Relaxed point defects in GdCu5 (F-43m)

Each is one defect in a periodic cell, named by the atoms that it adds and removes. Nearby atoms may have rearranged, and its site needn't be the most stable one. Unless it was free, the lattice is the bulk crystal's, which may come from another functional.

One interstitial H atom (Cu10Gd2H), relaxed in r2SCAN with the lattice free:
13
Lattice="3.5452 3.5109 0.0479 3.5452 -3.5109 -0.0479 0 -0.0959 -7.0157" pbc="T T T"
Cu 2.713 -1.142 -6.195
Cu 4.491 0.577 -6.176
Cu 5.13 -1.973 -5.297
H 3.331 1.538 -5.249
Cu 6.258 0.707 -4.351
Cu 4.491 2.499 -4.322
Gd 3.543 -0.138 -3.512
Cu 0.887 0.713 -2.634
Cu 2.682 2.5 -2.583
Cu 5.326 1.586 -1.741
Cu 4.432 -1.051 -0.897
Cu 2.682 0.672 -0.9
Gd 3.543 3.31 0.029
